Relaxed structures: P63/mmc GaS(0001) on Fm-3m HfO2(111)

7 cells of GaS(0001) on 7 of HfO2(111), with [5-1-40] along [2-31]; the film is strained by −0.4% and −0.4% in the plane and +0.5% along its normal. The learned potential PET-MAD placed the film on the substrate, for up to three pairs of terminations. DFT then relaxed up to 6 Å on each side of the interface, with the rest of the substrate held and the rest of the film rigid, and the same atoms of each slab alone.

The interface (42 Ga, 49 Hf, 98 O and 42 S atoms), relaxed in r2SCAN+rVV10:
231
Lattice="-1.7812 9.2553 0 -7.1247 -6.1702 0 0 0 56" pbc="T T F"
O -7.123 -4.114 6.955
O -5.342 -1.029 6.955
O -1.779 -1.029 6.955
O -7.123 2.056 6.955
O -3.56 2.056 6.955
O -5.342 5.142 6.955
O -1.779 5.141 6.955
Hf -5.346 -3.091 7.754
Hf -7.128 -0.006 7.754
Hf -3.565 -0.006 7.754
Hf -5.346 3.079 7.754
Hf -1.784 3.079 7.754
Hf -3.565 6.164 7.754
Hf -1.784 9.249 7.754
O -7.124 -2.058 8.487
O -3.561 -2.058 8.487
O -5.343 1.027 8.487
O -1.78 1.027 8.487
O -7.124 4.112 8.487
O -3.561 4.112 8.487
O -1.78 7.197 8.487
O -5.343 -3.087 9.888
O -7.125 -0.002 9.888
O -3.562 -0.002 9.888
O -5.343 3.083 9.888
O -1.781 3.083 9.888
O -3.562 6.168 9.888
O -1.781 9.254 9.888
Hf -7.131 -2.059 10.63
Hf -3.568 -2.059 10.63
Hf -5.35 1.026 10.63
Hf -1.787 1.026 10.63
Hf -7.131 4.111 10.63
Hf -3.568 4.111 10.63
Hf -1.787 7.197 10.63
O -7.125 -4.115 11.358
O -5.344 -1.03 11.358
O -1.781 -1.03 11.358
O -7.125 2.055 11.358
O -3.563 2.055 11.358
O -5.344 5.14 11.358
O -1.782 5.14 11.358
O -7.125 -2.057 12.825
O -3.562 -2.057 12.825
O -5.343 1.028 12.825
O -1.781 1.028 12.825
O -7.125 4.114 12.825
O -3.562 4.114 12.825
O -1.781 7.199 12.825
Hf -7.125 -4.114 13.552
Hf -5.343 -1.028 13.552
Hf -1.781 -1.028 13.552
Hf -7.125 2.057 13.552
Hf -3.562 2.057 13.552
Hf -5.343 5.142 13.552
Hf -1.781 5.142 13.552
O -5.343 -3.085 14.28
O -7.125 0 14.28
O -3.562 0 14.28
O 0 0 14.28
O -5.343 3.085 14.28
O -1.781 3.085 14.28
O -3.562 6.17 14.28
O -7.125 -4.114 15.734
O -5.343 -1.028 15.734
O -1.781 -1.028 15.734
O -7.125 2.057 15.734
O -3.562 2.057 15.734
O -5.343 5.142 15.734
O -1.781 5.142 15.734
Hf -5.343 -3.085 16.461
Hf -7.125 0 16.461
Hf -3.562 0 16.461
Hf 0 0 16.461
Hf -5.343 3.085 16.461
Hf -1.781 3.085 16.461
Hf -3.562 6.17 16.461
O -7.125 -2.057 17.188
O -3.562 -2.057 17.188
O -5.343 1.028 17.188
O -1.781 1.028 17.188
O -7.125 4.114 17.188
O -3.562 4.114 17.188
O -1.781 7.199 17.188
O -5.343 -3.085 18.643
O -7.125 0 18.643
O -3.562 0 18.643
O 0 0 18.643
O -5.343 3.085 18.643
O -1.781 3.085 18.643
O -3.562 6.17 18.643
Hf -7.125 -2.057 19.37
Hf -3.562 -2.057 19.37
Hf -5.343 1.028 19.37
Hf -1.781 1.028 19.37
Hf -7.125 4.114 19.37
Hf -3.562 4.114 19.37
Hf -1.781 7.199 19.37
O -7.125 -4.114 20.097
O -5.343 -1.028 20.097
O -1.781 -1.028 20.097
O -7.125 2.057 20.097
O -3.562 2.057 20.097
O -5.343 5.142 20.097
O -1.781 5.142 20.097
O -7.125 -2.055 21.567
O -3.564 -2.06 21.567
O -5.343 1.028 21.568
O -1.784 1.03 21.565
O -7.123 4.116 21.567
O -3.563 4.113 21.569
O -1.778 7.197 21.566
Hf -7.123 -4.112 22.298
Hf -5.345 -1.029 22.304
Hf -1.782 -1.028 22.292
Hf -7.126 2.054 22.296
Hf -3.562 2.055 22.296
Hf -5.345 5.144 22.297
Hf -1.778 5.142 22.299
O -5.348 -3.084 23.041
O -7.122 0.002 23.041
O -3.56 -0.007 23.034
O -0.003 0.002 23.027
O -5.345 3.085 23.035
O -1.782 3.085 23.036
O -3.558 6.173 23.032
O -7.13 -4.119 24.438
O -5.341 -1.028 24.445
O -1.774 -1.028 24.433
O -3.564 2.045 24.433
O -7.136 2.065 24.435
O -5.339 5.149 24.433
O -1.776 5.142 24.438
Hf -5.345 -3.086 25.181
Hf -7.126 0.003 25.184
Hf -3.558 -0.003 25.17
Hf -0.003 0 25.162
Hf -5.345 3.085 25.157
Hf -1.782 3.082 25.168
Hf -3.56 6.174 25.161
O -5.362 1.038 25.946
O -7.121 4.131 25.945
O -3.559 4.101 25.928
O -7.124 -2.065 25.958
O -3.546 -2.053 25.953
O -1.79 1.019 25.957
O -1.779 7.199 25.959
S -4.813 -2.622 28.919
S -1.497 -1.286 28.926
S -7.596 -0.4 28.911
S -4.271 0.912 28.94
S -0.981 2.245 28.926
S -7.089 3.101 28.948
S -3.789 4.45 28.975
Ga -6.074 -4.232 30.013
Ga -5.565 -0.704 30.001
Ga -2.244 0.624 30.017
Ga -8.37 1.492 30.013
Ga -5.054 2.814 30.031
Ga -1.735 4.153 30.015
Ga -4.559 6.366 30.02
Ga -5.564 -0.702 32.446
Ga -8.365 1.499 32.45
Ga -6.073 -4.228 32.451
Ga -2.252 0.621 32.452
Ga -5.055 2.821 32.46
Ga -1.742 4.148 32.452
Ga -4.549 6.355 32.454
S -4.8 -2.611 33.531
S -1.492 -1.289 33.531
S -7.599 -0.408 33.531
S -4.291 0.915 33.531
S -0.983 2.237 33.531
S -7.09 3.118 33.531
S -3.782 4.44 33.531
S -6.071 -4.226 36.701
S -5.562 -0.7 36.701
S -2.255 0.622 36.701
S -8.361 1.504 36.701
S -5.054 2.826 36.701
S -1.746 4.148 36.701
S -4.545 6.352 36.701
Ga -4.799 -2.61 37.784
Ga -1.491 -1.288 37.784
Ga -7.598 -0.406 37.784
Ga -4.29 0.916 37.784
Ga -0.982 2.238 37.784
Ga -7.089 3.119 37.784
Ga -3.781 4.442 37.784
Ga -4.797 -2.611 40.221
Ga -1.489 -1.289 40.221
Ga -7.596 -0.408 40.221
Ga -4.288 0.914 40.221
Ga -0.98 2.237 40.221
Ga -7.087 3.118 40.221
Ga -3.779 4.44 40.221
S -6.069 -4.227 41.301
S -5.56 -0.701 41.301
S -2.252 0.621 41.301
S -8.359 1.503 41.301
S -5.051 2.825 41.301
S -1.743 4.147 41.301
S -4.542 6.351 41.301
S -4.798 -2.612 44.473
S -1.491 -1.29 44.473
S -7.598 -0.408 44.473
S -4.29 0.914 44.473
S -0.982 2.236 44.473
S -7.089 3.118 44.473
S -3.781 4.44 44.473
Ga -6.069 -4.228 45.553
Ga -5.56 -0.702 45.553
Ga -2.252 0.62 45.553
Ga -8.359 1.501 45.553
Ga -5.051 2.823 45.553
Ga -1.743 4.146 45.553
Ga -4.542 6.349 45.553
Ga -6.069 -4.229 47.998
Ga -5.56 -0.703 47.998
Ga -2.252 0.619 47.998
Ga -8.359 1.501 47.998
Ga -5.051 2.823 47.998
Ga -1.743 4.145 47.998
Ga -4.542 6.348 47.998
S -4.796 -2.612 49.084
S -1.488 -1.29 49.084
S -7.595 -0.408 49.084
S -4.287 0.914 49.084
S -0.979 2.236 49.084
S -7.086 3.118 49.084
S -3.778 4.44 49.084

The strained slab of P63/mmc GaS(0001) alone (42 Ga and 42 S atoms), relaxed in r2SCAN+rVV10:
84
Lattice="-1.7812 9.2553 0 -7.1247 -6.1702 0 0 0 33.6" pbc="T T F"
S -4.798 -2.612 6.717
S -1.49 -1.29 6.717
S -7.597 -0.409 6.717
S -4.289 0.913 6.717
S -0.982 2.236 6.717
S -7.088 3.117 6.717
S -3.78 4.439 6.717
Ga -6.071 -4.229 7.803
Ga -5.562 -0.703 7.803
Ga -2.254 0.619 7.803
Ga -8.361 1.5 7.803
Ga -5.053 2.822 7.803
Ga -1.745 4.144 7.803
Ga -4.544 6.348 7.803
Ga -6.071 -4.229 10.248
Ga -5.562 -0.703 10.248
Ga -2.254 0.619 10.248
Ga -8.361 1.501 10.248
Ga -5.053 2.823 10.248
Ga -1.745 4.145 10.248
Ga -4.544 6.349 10.248
S -4.8 -2.612 11.33
S -1.492 -1.29 11.33
S -7.599 -0.408 11.33
S -4.291 0.914 11.33
S -0.983 2.236 11.33
S -7.09 3.117 11.33
S -3.782 4.44 11.33
S -6.071 -4.226 14.501
S -5.562 -0.701 14.501
S -2.255 0.621 14.501
S -8.361 1.503 14.501
S -5.054 2.825 14.501
S -1.746 4.147 14.501
S -4.545 6.351 14.501
Ga -4.799 -2.611 15.583
Ga -1.491 -1.289 15.583
Ga -7.598 -0.407 15.583
Ga -4.29 0.915 15.583
Ga -0.982 2.237 15.583
Ga -7.089 3.119 15.583
Ga -3.781 4.441 15.583
Ga -4.797 -2.612 18.02
Ga -1.489 -1.29 18.02
Ga -7.596 -0.408 18.02
Ga -4.288 0.914 18.02
Ga -0.98 2.236 18.02
Ga -7.087 3.117 18.02
Ga -3.779 4.44 18.02
S -6.069 -4.227 19.101
S -5.56 -0.702 19.101
S -2.252 0.621 19.101
S -8.359 1.502 19.101
S -5.051 2.824 19.101
S -1.743 4.146 19.101
S -4.542 6.35 19.101
S -4.798 -2.613 22.273
S -1.491 -1.291 22.273
S -7.597 -0.409 22.273
S -4.29 0.913 22.273
S -0.982 2.235 22.273
S -7.089 3.117 22.273
S -3.781 4.439 22.273
Ga -6.069 -4.229 23.353
Ga -5.56 -0.703 23.353
Ga -2.252 0.619 23.353
Ga -8.359 1.5 23.353
Ga -5.051 2.823 23.353
Ga -1.743 4.145 23.353
Ga -4.542 6.348 23.353
Ga -6.069 -4.23 25.798
Ga -5.56 -0.704 25.798
Ga -2.252 0.618 25.798
Ga -8.359 1.5 25.798
Ga -5.051 2.822 25.798
Ga -1.743 4.144 25.798
Ga -4.542 6.348 25.798
S -4.796 -2.612 26.883
S -7.595 -0.409 26.883
S -4.287 0.913 26.883
S -0.979 2.236 26.883
S -7.086 3.117 26.883
S -3.778 4.439 26.883
S -3.269 7.965 26.883
